Relaxed surfaces of ZrTiVMn3 (P-3m1)

Miller indices refer to the conventional cell with roughly a = 5.2 Å, c = 7.8 Å. A slab's termination, or an adsorbate's site, needn't be the most stable one. Unless it was free, the lattice is the bulk crystal's, which may come from another functional.

A (0001) slab (24 Mn, 8 Ti, 8 V and 8 Zr atoms, net moment 29.4 μB), relaxed in r2SCAN:
48
Lattice="5.213 0 0 0 9.0292 0 0 0 30.5575" pbc="T T F"
V 0 8.999 7.522
Zr 0 3.056 8.127
Zr 2.606 7.511 8.094
Mn 1.321 0.769 9.425
Mn 3.892 0.769 9.425
Mn 2.606 2.991 9.414
Mn 1.291 5.268 9.461
Mn 3.922 5.268 9.461
Mn 0 7.503 9.455
Ti 0 3.013 10.914
Ti 2.606 7.515 10.922
V 0 0.004 11.366
V 2.606 4.506 11.385
Ti 2.606 1.506 11.817
Ti 0 6.019 11.832
Mn 0 1.534 13.266
Mn 1.275 3.746 13.267
Mn 3.938 3.746 13.267
Mn 2.606 6.05 13.265
Mn 1.328 8.26 13.262
Mn 3.885 8.26 13.262
Zr 2.606 1.505 14.74
Zr 0 6.018 14.75
V 2.606 4.516 15.273
V 0 9.027 15.285
Zr 0 3.009 15.817
Zr 2.606 7.525 15.808
Mn 1.332 0.769 17.291
Mn 3.881 0.769 17.291
Mn 2.606 2.981 17.291
Mn 1.279 5.284 17.295
Mn 3.934 5.284 17.295
Mn 0 7.493 17.293
Ti 0 3.009 18.741
Ti 2.606 7.525 18.726
V 0 0.008 19.172
V 2.606 4.511 19.191
Ti 2.606 1.501 19.644
Ti 0 6.028 19.636
Mn 0 1.524 21.144
Mn 1.285 3.745 21.133
Mn 3.928 3.745 21.133
Mn 2.606 6.04 21.103
Mn 1.315 8.275 21.096
Mn 3.897 8.275 21.096
Zr 2.606 1.458 22.431
Zr 0 6.033 22.464
V 2.606 4.545 23.036

A (0001) slab (12 Mn, 4 Ti, 4 V and 4 Zr atoms, net moment 14.7 μB), relaxed in r2SCAN with the first 10 atoms held:
24
Lattice="5.213 0 0 -2.6065 4.5146 0 0 0 30.0269" pbc="T T F"
Ti 2.606 1.505 11.819
Mn 0 1.54 13.275
Mn -1.272 3.744 13.275
Mn 1.272 3.744 13.275
Zr 2.606 1.505 14.748
V 0 0 15.279
Zr 0 3.01 15.809
Mn 1.334 0.77 17.283
Mn 3.879 0.77 17.283
Mn 2.606 2.974 17.283
V 0 0 7.523
Zr 0 3.01 8.079
Mn 1.323 0.764 9.448
Mn 3.89 0.764 9.448
Mn 2.606 2.987 9.448
Ti 0 3.01 10.943
V 0 0 11.369
Ti 0 3.01 18.724
V 0 0 19.153
Ti 2.606 1.505 19.63
Mn 0 1.519 21.102
Mn -1.291 3.755 21.102
Mn 1.291 3.755 21.102
Zr 2.606 1.505 22.393

A (10-10) slab (18 Mn, 6 Ti, 6 V and 6 Zr atoms, net moment 27.6 μB), relaxed in r2SCAN:
36
Lattice="5.213 0 0 0 7.7787 0 0 0 27.1101" pbc="T T F"
Mn 2.606 5.726 7.338
Zr 0 7.233 7.532
Ti 0 4.392 7.808
Mn 1.265 1.985 8.242
Mn 3.948 1.985 8.242
V 2.606 7.747 8.939
V 2.606 3.892 9.067
Mn 1.271 5.79 9.772
Mn 3.942 5.79 9.772
Zr 0 0.511 10.514
Mn 2.606 1.985 10.576
Ti 0 3.458 10.587
Mn 0 5.787 11.999
Zr 2.606 7.251 12.03
Ti 2.606 4.326 12.06
Mn 1.335 1.997 12.796
Mn 3.878 1.997 12.796
V 0 0 13.555
V 0 3.889 13.555
Mn 1.335 5.782 14.315
Mn 3.878 5.782 14.315
Zr 2.606 0.528 15.08
Mn 0 1.992 15.111
Ti 2.606 3.453 15.051
Ti 0 4.321 16.523
Mn 2.606 5.794 16.535
Zr 0 7.268 16.596
Mn 1.271 1.989 17.339
Mn 3.942 1.989 17.339
V 2.606 3.887 18.043
V 2.606 0.032 18.171
Mn 1.265 5.794 18.868
Mn 3.948 5.794 18.868
Ti 0 3.386 19.302
Zr 0 0.546 19.578
Mn 2.606 2.052 19.772

A (10-11) slab (18 Mn, 6 Ti, 6 V and 6 Zr atoms, net moment 25.1 μB), relaxed in r2SCAN with the first 12 atoms held:
36
Lattice="5.213 0 0 2.6065 8.9939 0 0 0 26.0138" pbc="T T F"
Mn 5.213 1.236 11.405
Zr 5.213 4.165 11.406
V 2.606 7.825 11.791
Zr 2.606 2.492 12.175
Mn 2.606 5.422 12.177
Ti 5.213 6.699 12.877
Mn 1.334 0.076 13.403
Mn 3.879 0.076 13.403
V 5.213 2.195 13.743
Mn 1.334 4.315 14.083
Mn 3.879 4.315 14.083
Ti 2.606 6.686 14.609
Mn 2.606 3.761 7.493
Zr 2.606 6.553 7.526
V 2.606 1.127 7.84
Mn 5.213 7.694 8.221
Zr 5.213 4.84 8.262
Ti 2.606 8.922 9.091
Mn 1.304 2.348 9.488
Mn 3.909 2.348 9.488
V 2.606 4.503 9.834
Mn 3.936 6.588 10.158
Mn 6.49 6.588 10.158
Ti 5.213 8.944 10.717
Zr 2.606 1.875 15.323
Mn 5.213 8.015 15.38
V 5.213 5.574 15.596
Mn 5.213 3.15 16.064
Zr 5.213 0.202 16.184
Ti 2.606 4.406 16.667
Mn 3.872 6.702 17.312
Mn 6.554 6.702 17.312
V 5.213 8.841 17.787
Mn 1.323 2.143 18.023
Mn 3.89 2.143 18.023
Ti 5.213 4.533 18.281

A (11-22) slab (30 Mn, 10 Ti, 10 V and 10 Zr atoms, net moment 43.7 μB), relaxed in r2SCAN:
60
Lattice="9.0292 0 0 0 9.364 0 0 0 25.8922" pbc="T T F"
Mn 1.501 4.786 7.453
Zr 6.011 6.005 8.323
V 4.404 1.823 8.499
V 8.985 6.592 8.488
Ti 7.511 1.312 8.582
Mn 8.252 4.071 8.568
Mn 3.759 4.211 8.617
Mn 5.234 8.851 8.628
Mn 0.914 9.027 8.57
Zr 3.006 6.942 8.897
Ti 1.47 2.221 9.04
Mn 6.021 3.315 9.691
Mn 7.503 8.148 9.728
Zr 1.495 4.622 10.469
Ti 3.033 9.306 10.602
Mn 3.748 2.558 10.724
Mn 8.26 2.613 10.72
Mn 5.28 7.403 10.739
V 0.029 0.291 10.838
V 4.512 5.026 10.796
Mn 0.795 7.366 10.775
Ti 6.006 0.669 11.035
Zr 7.504 5.458 11.038
Mn 1.538 1.888 11.845
Mn 2.982 6.685 11.874
Zr 6.022 3.11 12.661
Ti 7.505 7.887 12.69
Mn 3.748 1.176 12.89
V 0 3.56 12.946
Mn 0.772 5.96 12.921
V 4.515 8.242 12.946
Mn 8.257 1.16 12.972
Mn 5.281 5.944 13.002
Zr 3.007 4.01 13.232
Ti 1.524 8.597 13.202
Mn 6.047 0.434 14.018
Mn 7.491 5.232 14.047
Zr 1.525 1.662 14.854
Ti 3.024 6.45 14.857
V 4.517 2.094 15.096
V 9 6.828 15.054
Mn 8.234 9.118 15.117
Mn 0.769 4.506 15.172
Mn 5.281 4.561 15.168
Mn 3.749 9.081 15.154
Ti 5.996 7.177 15.29
Zr 7.534 2.497 15.423
Mn 3.008 3.805 16.201
Mn 1.526 8.335 16.164
Ti 7.559 4.899 16.852
Zr 6.023 0.178 16.995
Mn 5.27 2.909 17.275
Mn 0.777 3.049 17.324
Ti 1.518 5.808 17.31
Mn 8.115 7.456 17.323
Mn 3.796 7.632 17.264
V 0.045 0.527 17.405
V 4.625 5.297 17.393
Zr 3.018 1.115 17.569
Mn 7.528 2.333 18.439

A (01-12) slab (24 Mn, 8 Ti, 8 V and 8 Zr atoms, net moment 32.7 μB), relaxed in r2SCAN:
48
Lattice="5.213 0 0 0 11.9178 0 0 0 26.4549" pbc="T T F"
Ti 0 5.171 7.769
Mn 1.304 7.716 7.878
Mn 3.909 7.716 7.878
Mn 0 2.366 8.245
Zr 2.606 10.342 8.261
V 0 11.739 8.664
V 2.606 5.869 8.825
Zr 2.606 1.503 9.353
Mn 0 9.412 9.366
Mn 1.247 4.138 9.787
Mn 3.966 4.138 9.787
Ti 0 6.815 10.181
Ti 2.606 8.524 10.449
Mn 1.329 11.196 10.77
Mn 3.884 11.196 10.77
Zr 0 1.908 11.102
Mn 2.606 5.906 11.264
V 2.606 3.411 11.739
V 0 9.392 11.789
Mn 2.606 0.945 12.207
Zr 0 4.899 12.342
Mn 1.331 7.583 12.709
Mn 3.882 7.583 12.709
Ti 2.606 10.227 13.074
Ti 0 0.034 13.381
Mn 1.275 2.678 13.746
Mn 3.938 2.678 13.746
Zr 2.606 5.362 14.113
Mn 0 9.316 14.248
V 2.606 0.869 14.666
V 0 6.85 14.716
Mn 0 4.355 15.191
Zr 2.606 8.353 15.353
Mn 1.278 10.983 15.685
Mn 3.935 10.983 15.685
Ti 0 1.737 16.006
Ti 2.606 3.446 16.274
Mn 1.36 6.123 16.668
Mn 3.853 6.123 16.668
Mn 2.606 0.849 17.089
Zr 0 8.758 17.102
V 0 4.392 17.63
V 2.606 10.44 17.791
Mn 2.606 7.895 18.21
Zr 0 11.837 18.194
Mn 1.302 2.545 18.577
Mn 3.911 2.545 18.577
Ti 2.606 5.09 18.686

A (10-12) slab (24 Mn, 8 Ti, 8 V and 8 Zr atoms, net moment 33.6 μB), relaxed in r2SCAN with the first 18 atoms held:
48
Lattice="5.213 0 0 0 11.9178 0 0 0 26.5526" pbc="T T F"
Zr 2.606 4.283 11.174
Zr 0 2.451 11.352
Mn 1.272 11.683 11.721
Mn 3.941 11.683 11.721
Ti 2.606 9.036 12.079
Mn 0 5.218 12.313
V 2.606 1.657 12.736
V 0 7.616 12.736
Mn 0 10.013 13.159
Ti 2.606 6.195 13.393
Mn 1.272 3.548 13.752
Mn 3.941 3.548 13.752
Zr 0 0.863 14.121
Zr 2.606 10.948 14.299
Mn 1.334 8.263 14.668
Mn 3.879 8.263 14.668
Ti 0 5.616 15.026
Mn 2.606 1.798 15.26
Ti 2.606 1.012 7.745
Mn 1.269 10.422 7.872
Mn 3.944 10.422 7.872
Zr 0 7.739 8.285
Zr 2.606 5.887 8.461
Mn 1.311 3.211 8.733
Mn 3.902 3.211 8.733
Ti 0 0.497 9.246
Mn 2.606 8.575 9.305
V 0 5.11 9.763
V 2.606 10.969 9.858
Mn 2.606 1.492 10.187
Ti 0 9.564 10.443
Mn 1.33 6.936 10.781
Mn 3.883 6.936 10.781
V 2.606 4.224 15.59
V 0 10.134 15.689
Mn 2.606 6.656 16.198
Ti 0 2.765 16.307
Mn 1.305 0.152 16.723
Mn 3.908 0.152 16.723
Zr 2.606 9.351 17.048
Zr 0 7.421 17.197
Mn 1.291 4.789 17.501
Mn 3.922 4.789 17.501
Ti 2.606 2.342 17.914
Mn 0 10.064 18.182
V 0 0.69 18.684
V 2.606 6.519 18.655
Mn 0 3.146 19.023

A (10-13) slab (30 Mn, 10 Ti, 10 V and 10 Zr atoms, net moment 40.9 μB), relaxed in r2SCAN with the first 20 atoms held:
60
Lattice="5.213 0 0 2.6065 15.6186 0 0 0 25.9857" pbc="T T F"
Zr 2.606 10.663 10.958
Mn 3.879 13.37 11.103
Mn 6.547 13.37 11.103
Ti 2.606 0.418 11.25
Mn 5.213 4.212 11.74
V 2.606 7.789 11.997
Mn 5.213 11.366 12.253
Ti 2.606 15.16 12.744
Mn 1.334 2.208 12.891
Mn 3.879 2.208 12.891
Zr 2.606 4.915 13.036
V 5.213 13.641 13.121
Zr 5.213 6.748 13.206
Mn 3.941 9.455 13.351
Mn 6.485 9.455 13.351
Ti 2.606 12.122 13.498
Mn 2.606 0.297 13.989
V 5.213 3.874 14.245
Mn 2.606 7.451 14.502
Ti 5.213 11.245 14.992
V 5.213 0.281 7.528
Mn 2.606 3.544 7.735
Mn 3.919 10.072 8.359
Mn 6.507 10.072 8.359
V 2.606 5.926 8.464
Ti 5.213 7.281 8.472
Zr 2.606 12.789 8.639
Zr 5.213 14.645 8.796
Mn 1.33 1.676 8.988
Mn 3.883 1.676 8.988
Ti 5.213 4.136 8.977
Mn 2.606 8.117 9.524
V 5.213 11.756 9.745
Mn 2.606 15.231 9.887
Ti 2.606 3.47 10.508
Mn 1.287 6.06 10.557
Mn 3.926 6.06 10.557
Zr 5.213 8.84 10.787
V 5.213 1.896 10.955
Mn 3.887 13.925 15.158
Mn 6.539 13.925 15.158
Zr 5.213 0.954 15.297
V 2.606 9.748 15.329
Zr 2.606 2.802 15.457
Mn 1.318 5.587 15.671
Mn 3.895 5.587 15.671
Ti 5.213 8.198 15.735
Mn 2.606 12.03 16.261
V 5.213 15.503 16.522
Mn 5.213 3.52 16.708
Ti 2.606 7.47 17.247
Mn 3.93 10.012 17.376
Mn 6.496 10.012 17.376
Zr 5.213 12.655 17.45
Zr 2.606 14.453 17.621
Ti 2.606 4.351 17.768
V 5.213 5.702 17.756
Mn 1.31 1.563 17.891
Mn 3.903 1.563 17.891
Mn 5.213 8.055 18.5

A (01-13) slab (30 Mn, 10 Ti, 10 V and 10 Zr atoms, net moment 40 μB), relaxed in r2SCAN with the first 19 atoms held:
60
Lattice="5.213 0 0 -2.6065 15.6186 0 0 0 26.0885" pbc="T T F"
Mn 1.272 4.245 11
Mn 3.941 4.245 11
Zr 2.606 1.569 11.162
Mn 2.606 13.285 11.843
V 0 9.767 11.997
Mn 2.606 6.249 12.151
Zr 0 2.346 12.832
Mn -1.272 15.289 12.994
Mn 1.272 15.289 12.994
V 2.606 3.915 13.121
Ti 2.606 10.858 13.119
Ti 0 12.59 13.124
Mn -1.334 8.16 13.248
Mn 1.334 8.16 13.248
Zr 0 5.484 13.411
Mn 2.606 1.581 14.092
V 2.606 13.682 14.245
Mn 0 10.164 14.399
Zr 2.606 6.26 15.08
V 0 1.945 7.448
Mn 0 13.949 7.631
Mn 1.292 7.392 8.446
Mn 3.921 7.392 8.446
Zr 2.606 10.082 8.394
V 0 11.551 8.512
Mn 1.323 0.348 8.823
Mn 3.89 0.348 8.823
Ti 2.606 3.044 8.805
Ti 0 4.818 8.783
Zr 2.606 13.316 8.886
Mn 0 9.341 9.608
Mn 0 2.408 9.748
V 2.606 5.826 9.753
Zr 0 14.02 10.548
Mn -1.329 11.377 10.679
Mn 1.329 11.377 10.679
Ti 2.606 8.672 10.849
V 0 0.016 10.904
Ti 0 6.93 10.898
Mn 1.273 3.547 15.236
Mn 3.94 3.547 15.236
Ti 0 0.897 15.342
V 0 7.827 15.361
Ti 0 14.776 15.385
Mn -1.28 12.08 15.549
Mn 1.28 12.08 15.549
Zr 2.606 9.431 15.682
Mn 0 5.458 16.395
V 2.606 1.984 16.49
Mn 2.606 14.116 16.631
Zr 0 10.179 17.34
Ti 2.606 4.7 17.424
Ti 0 3.047 17.485
Mn 1.333 7.492 17.503
Mn 3.88 7.492 17.503
V 2.606 11.923 17.711
Mn 1.291 0.435 17.808
Mn 3.922 0.435 17.808
Zr 0 13.406 17.855
Mn 2.606 9.56 18.608

A (01-11) slab (36 Mn, 12 Ti, 12 V and 12 Zr atoms, net moment 55.4 μB), relaxed in r2SCAN:
72
Lattice="9.364 0 0 2.9021 10.0139 0 0 0 26.7139" pbc="T T F"
Mn 1.817 0.831 7.773
Mn 2.431 3.308 7.774
Mn 3.179 5.918 7.768
Mn 3.988 8.333 7.77
V 6.811 8.887 7.826
Zr 8.874 2.827 8.413
Zr 10.347 7.886 8.442
Mn 6.854 0.658 9.008
Mn 8.344 5.8 8.983
Ti 4.305 1.448 9.2
Ti 5.774 6.494 9.211
V 9.359 0.005 9.332
V 10.78 5.012 9.32
Mn 3.896 4.301 9.739
Mn 5.447 9.273 9.74
Ti 6.537 3.535 9.996
Ti 8.08 8.513 10.112
Zr 1.869 2.156 10.458
Zr 3.342 7.188 10.467
Mn 8.429 1.662 11.019
Mn 9.142 4.101 11.011
Mn 9.92 6.652 11.051
Mn 10.624 9.105 11.059
V 6.15 0.93 11.446
V 7.617 5.936 11.45
Mn 3.842 0.213 11.74
Mn 4.575 2.779 11.71
Mn 5.293 5.219 11.719
Mn 6.044 7.775 11.75
Zr 2.449 4.716 12.283
Zr 3.901 9.726 12.277
Ti 7.233 3.339 12.944
Mn 9.856 2.578 12.956
Mn 11.33 7.564 12.978
Ti 8.701 8.327 12.968
V 2.894 1.87 13.35
V 4.361 6.882 13.364
Ti 7.918 0.426 13.746
Mn 5.289 1.188 13.736
Ti 9.386 5.414 13.77
Mn 6.763 6.174 13.758
Zr 4.806 4.036 14.431
Zr 6.256 9.04 14.437
Mn 1.211 0.978 14.964
Mn 1.963 3.533 14.995
Mn 2.681 5.974 15.004
Mn 3.414 8.54 14.974
V 9.002 2.817 15.263
V 10.469 7.822 15.268
Mn 6.7 2.1 15.663
Mn 7.477 4.651 15.702
Mn 8.19 7.09 15.695
Mn 8.897 9.662 15.655
Zr 3.913 1.565 16.247
Zr 5.387 6.597 16.256
Ti 8.54 0.239 16.601
Ti 10.082 5.217 16.718
Mn 3.36 4.452 16.975
Mn 4.71 9.494 16.974
V 5.839 3.74 17.394
V 7.26 8.748 17.382
Ti 1.481 2.259 17.503
Ti 2.951 7.305 17.514
Mn 8.275 2.953 17.731
Mn 9.765 8.095 17.706
Zr 6.272 0.866 18.272
Zr 7.745 5.926 18.301
Mn 3.267 0.419 18.944
Mn 4.076 2.834 18.946
Mn 4.824 5.444 18.94
Mn 5.438 7.921 18.94
V 3.347 9.88 18.888

A (20-21) slab (30 Mn, 10 Ti, 10 V and 10 Zr atoms, net moment 46.2 μB), relaxed in r2SCAN with the first 20 atoms held:
60
Lattice="5.213 0 0 2.6065 16.1993 0 0 0 25.3301" pbc="T T F"
V 5.213 14.941 10.752
Mn 2.606 4.717 10.882
Mn 3.879 12.802 10.933
Mn 6.547 12.802 10.933
Ti 2.606 10.374 10.993
Zr 5.213 6.122 11.327
V 2.606 2.477 11.836
Zr 2.606 15.031 12.345
Mn 3.941 8.352 12.738
Mn 6.485 8.352 12.738
Ti 5.213 10.779 12.678
Mn 2.606 0.237 12.79
V 2.606 6.212 12.92
Mn 2.606 12.188 13.05
Mn 1.272 4.073 13.101
Mn 3.941 4.073 13.101
Ti 5.213 1.645 13.161
Zr 5.213 13.593 13.494
V 2.606 9.948 14.004
Zr 5.213 6.303 14.513
V 5.213 3.666 7.44
Zr 2.606 0.151 8.029
Mn 5.213 1.496 8.402
V 5.213 7.42 8.439
Mn 3.884 9.659 8.362
Mn 6.542 9.659 8.362
Ti 2.606 12.124 8.597
Mn 5.213 13.527 8.605
Mn 1.289 5.23 8.782
Mn 3.924 5.23 8.782
Ti 2.606 2.827 8.926
Zr 2.606 14.931 9.191
V 5.213 11.236 9.7
Zr 2.606 7.546 10.071
Ti 5.213 3.29 10.527
Mn 1.286 0.874 10.556
Mn 3.927 0.874 10.556
Mn 5.213 8.901 10.552
Ti 2.606 2.089 14.833
Mn 2.606 7.672 14.942
Mn 3.95 15.796 14.928
Mn 6.476 15.796 14.928
V 2.606 13.664 15.114
Mn 5.213 3.523 15.28
Ti 5.213 9.14 15.263
Mn 3.935 11.545 15.302
Mn 6.491 11.545 15.302
Zr 2.606 4.906 15.79
V 5.213 1.18 16.131
Zr 5.213 13.647 16.677
Ti 2.606 9.646 16.761
Mn 1.282 7.307 17.12
Mn 3.931 7.307 17.12
Ti 2.606 0.285 17.243
Mn 2.606 15.084 17.257
V 5.213 4.985 17.367
Mn 1.333 2.751 17.473
Mn 3.88 2.751 17.473
Mn 5.213 10.732 17.508
Zr 2.606 12.286 17.84

A (11-20) slab (30 Mn, 10 Ti, 10 V and 10 Zr atoms, net moment 42.8 μB), relaxed in r2SCAN with the first 24 atoms held:
60
Lattice="7.7787 0 0 0 9.0292 0 0 0 26.7601" pbc="T T F"
Zr 0.531 1.505 11.441
Ti 3.46 1.505 11.441
Mn 5.775 2.974 11.441
V 0 4.515 11.441
V 3.889 4.515 11.441
Mn 2.004 6.055 11.441
Ti 4.319 7.524 11.441
Zr 7.248 7.524 11.441
Mn 5.775 0.77 12.713
Mn 2.004 8.259 12.713
Mn 2.004 3.744 12.775
Mn 5.775 5.285 12.775
V 0 0 14.047
V 3.889 0 14.047
Mn 2.004 1.54 14.047
Ti 4.319 3.01 14.047
Zr 7.248 3.01 14.047
Zr 0.531 6.019 14.047
Ti 3.46 6.019 14.047
Mn 5.775 7.489 14.047
Mn 2.004 3.744 15.319
Mn 5.775 5.285 15.319
Mn 5.775 0.77 15.381
Mn 2.004 8.259 15.381
Mn 5.621 1.088 7.347
Mn 2.158 7.941 7.347
Mn 2.274 4.058 7.437
Mn 5.504 4.971 7.437
V 0 0 8.645
Mn 2.021 1.539 8.743
Mn 5.758 7.49 8.743
V 3.889 0 8.841
Zr 7.288 3.017 8.821
Zr 0.491 6.012 8.821
Ti 4.349 3.024 9.035
Ti 3.429 6.006 9.035
Mn 5.806 0.787 10.111
Mn 1.975 3.757 10.058
Mn 5.804 5.272 10.058
Mn 1.973 8.242 10.111
Ti 3.446 1.508 16.619
Mn 5.772 2.97 16.636
V 0 4.515 16.642
V 3.889 4.515 16.574
Mn 2.007 6.059 16.636
Ti 4.332 7.521 16.619
Zr 0.5 1.52 16.66
Zr 7.279 7.509 16.66
Mn 5.767 0.786 17.981
Mn 1.965 3.809 18.005
Mn 5.814 5.22 18.005
Mn 2.012 8.243 17.981
Ti 4.286 3.031 18.965
Ti 3.493 5.998 18.965
Mn 1.95 1.572 19.2
Zr 7.168 3.007 19.187
Zr 0.61 6.023 19.187
Mn 5.829 7.457 19.2
V 0 0 19.335
V 3.889 0 19.34

A (02-21) slab (30 Mn, 10 Ti, 10 V and 10 Zr atoms, net moment 47 μB), relaxed in r2SCAN with the first 20 atoms held:
60
Lattice="5.213 0 0 -2.6065 16.1993 0 0 0 25.3583" pbc="T T F"
Ti 2.606 13.715 10.874
V 2.606 1.258 11.355
Ti 0 5.001 11.836
Zr 2.606 9.058 12.225
Mn -1.334 11.697 12.224
Mn 1.334 11.697 12.224
Mn 2.606 3.612 12.276
V 0 13.722 12.439
Mn 0 7.633 12.602
Zr 0 2.187 12.652
Mn -1.334 15.748 12.653
Mn 1.334 15.748 12.653
Ti 2.606 6.245 13.042
V 0 9.987 13.523
Ti 2.606 13.729 14.004
Zr 2.606 1.587 14.393
Mn 1.334 4.226 14.392
Mn 3.879 4.226 14.392
Mn 0 12.341 14.444
V 0 6.252 14.607
Mn 0 2.404 7.835
Ti 2.606 3.847 7.813
Zr 0 7.666 7.907
Mn -1.276 10.329 7.853
Mn 1.276 10.329 7.853
V 2.606 12.458 8.052
Mn 2.606 6.321 8.22
Mn -1.321 14.551 8.312
Mn 1.321 14.551 8.312
Zr 2.606 1.015 8.386
Ti 0 5.007 8.901
V 2.606 8.659 9.129
Ti 0 12.454 9.632
Zr 0 0.383 10.026
Mn 1.282 2.972 10.061
Mn 3.931 2.972 10.061
Mn 2.606 11.111 10.052
V 2.606 5.024 10.361
Mn 0 15.122 10.42
Mn 1.264 7.032 10.466
Mn 3.949 7.032 10.466
Zr 0 9.63 10.459
Zr 2.606 10.891 14.836
Mn 0 0.097 14.851
Mn -1.325 8.295 14.859
Mn 1.325 8.295 14.859
Ti 0 14.985 15.233
V 0 2.587 15.739
Ti 2.606 6.265 16.015
Mn -1.305 12.9 16.529
Mn 1.305 12.9 16.529
Zr 0 10.343 16.614
Mn 0 4.938 16.682
Zr 2.606 3.575 16.934
V 2.606 14.927 16.918
Mn 1.323 0.883 17.003
Mn 3.89 0.883 17.003
Ti 0 7.484 17.147
Mn 2.606 8.911 17.067
V 2.606 11.394 17.951

A (11-21) slab (30 Mn, 10 Ti, 10 V and 10 Zr atoms, net moment 43.3 μB), relaxed in r2SCAN with the first 24 atoms held:
60
Lattice="9.0292 0 0 4.5146 8.2038 0 0 0 26.8946" pbc="T T F"
Zr 10.534 6.044 11.175
V 4.515 6.548 11.344
Zr 7.524 7.051 11.512
Mn 8.259 4.243 11.913
Mn 7.489 0.244 11.98
Mn 3.744 4.224 11.972
Ti 3.01 1.625 12.443
V 9.029 2.032 12.579
Ti 6.019 2.439 12.716
Mn 10.57 3.819 13.178
Mn 5.285 8.024 13.245
Mn 9.799 8.043 13.187
Zr 6.019 5.216 13.646
V 9.029 5.719 13.815
Zr 12.039 6.223 13.984
Mn 3.744 3.415 14.385
Mn 8.259 3.395 14.443
Mn 7.489 7.62 14.452
Ti 7.524 0.796 14.914
V 4.515 1.203 15.051
Ti 1.505 1.611 15.187
Mn 6.055 2.991 15.65
Mn 5.285 7.215 15.658
Mn 9.799 7.196 15.717
V 8.775 3.716 7.628
Ti 3.012 3.088 7.786
Ti 5.883 4.144 8.116
Mn 5.435 1.592 8.188
Mn 9.715 1.53 8.286
Mn 10.568 5.364 8.28
Zr 6.01 6.944 8.745
V 9.002 7.405 8.708
Zr 12.046 7.884 9.048
Mn 3.773 5.056 9.421
Mn 3.004 1.081 9.503
Mn 8.21 5.066 9.453
Ti 7.536 2.435 10.048
V 4.518 2.813 10.219
Ti 10.538 3.241 10.284
Mn 0.761 0.639 10.702
Mn 5.311 0.579 10.717
Mn 6.044 4.648 10.733
Zr 10.543 4.389 16.183
V 4.513 4.87 16.29
Zr 7.524 5.373 16.485
Mn 8.254 2.579 16.919
Mn 12.007 6.732 16.869
Mn 3.767 2.574 17.019
Ti 7.561 8.15 17.291
V 8.989 0.324 17.537
Ti 6.038 0.854 17.47
Mn 1.546 2.125 18.238
Mn 5.254 6.273 18.211
Mn 9.789 6.451 18.219
Zr 6.028 3.557 18.582
V 9.015 4.016 18.914
Zr 2.997 4.572 18.929
Mn 4.057 1.341 19.38
Mn 7.971 1.574 19.516
Mn 7.527 6.119 19.454
